Relaxed structures: In0.625Al0.1875Ga0.1875As/In0.3125Al0.6875As0.9375P0.0625 on InP(001)

Each layer is strained to the substrate's lattice, and an alloy is one quasirandom cell.

A superlattice of the two layers (Al20As46Ga4In24P2), relaxed in r2SCAN:
96
Lattice="8.3226 0 0 0 8.3226 0 0 0 34.895" pbc="T T T"
Ga 4.213 4.212 0.717
Al 4.208 8.273 0.681
In 8.281 0.003 0.808
In 8.283 4.16 0.815
As 2.224 0.003 2.121
As 2.218 4.163 2.142
As 6.109 4.252 2.276
As 6.094 8.229 2.256
In 2.199 2.079 3.722
In 6.157 2.076 3.726
In 2.165 6.249 3.698
Al 6.163 6.246 3.714
As 8.229 6.245 5.037
As 0.007 2.08 5.153
As 4.26 6.251 5.287
As 4.19 2.081 5.429
Ga 4.194 4.206 6.702
In 8.288 4.201 6.671
Al 4.189 8.287 6.703
In 8.283 8.286 6.676
As 2.184 4.174 8.086
As 2.182 8.313 8.08
As 6.134 4.257 8.198
As 6.127 8.225 8.193
In 2.176 2.079 9.66
In 6.166 2.077 9.66
In 2.157 6.247 9.656
Ga 6.158 6.244 9.655
As 8.221 6.244 10.969
As 0.001 2.077 11.095
As 4.255 6.258 11.245
As 4.184 2.072 11.37
Ga 4.197 4.203 12.649
In 8.285 4.204 12.582
In 8.284 8.277 12.596
Al 4.196 8.289 12.694
As 2.157 4.189 14.009
As 2.144 8.297 14.047
As 6.163 4.268 14.122
As 6.176 8.21 14.162
In 2.081 2.099 15.58
In 6.24 2.096 15.577
In 2.081 6.224 15.632
Al 6.231 6.22 15.616
As 4.17 2.078 17.12
As 8.21 6.132 17.103
As 4.266 6.237 17.067
As 8.307 2.183 17.167
In 4.199 4.168 18.647
Al 8.273 4.171 18.618
In 4.205 8.308 18.641
In 8.27 8.304 18.603
As 1.974 4.097 20.028
As 2.07 0.062 20.114
As 6.338 4.176 20.179
As 6.244 8.306 20.267
Al 2.063 2.097 21.46
Al 6.254 2.096 21.538
In 2.095 6.22 21.57
Al 6.213 6.225 21.598
As 4.13 2.095 22.847
As 0.028 2.082 22.871
P 4.249 6.232 22.981
As 8.225 6.24 23.012
Al 4.156 4.175 24.229
Al 4.156 8.312 24.232
Al 0.007 0.033 24.268
Al 0.008 4.128 24.267
As 6.236 4.055 25.549
As 6.246 0.103 25.572
As 2.085 4.169 25.618
As 2.074 8.315 25.64
Al 2.064 2.095 26.994
Al 6.254 2.094 26.999
Al 2.057 6.227 27.016
In 6.268 6.227 27.017
As 4.166 2.083 28.279
As 8.312 2.176 28.393
As 4.058 6.244 28.407
As 0.105 6.146 28.519
In 4.16 0.046 29.899
In 8.321 0.033 29.944
Al 0.001 4.127 29.934
In 4.16 4.119 29.903
As 2 4.036 31.374
As 6.317 4.164 31.407
As 2.104 0.12 31.475
As 6.214 8.317 31.507
Al 6.23 2.102 32.797
In 2.142 6.214 32.832
Al 6.187 6.218 32.824
Al 2.102 2.105 32.877
As 8.298 2.085 34.132
As 4.201 2.103 34.239
As 8.22 6.239 34.167
P 4.272 6.224 34.27
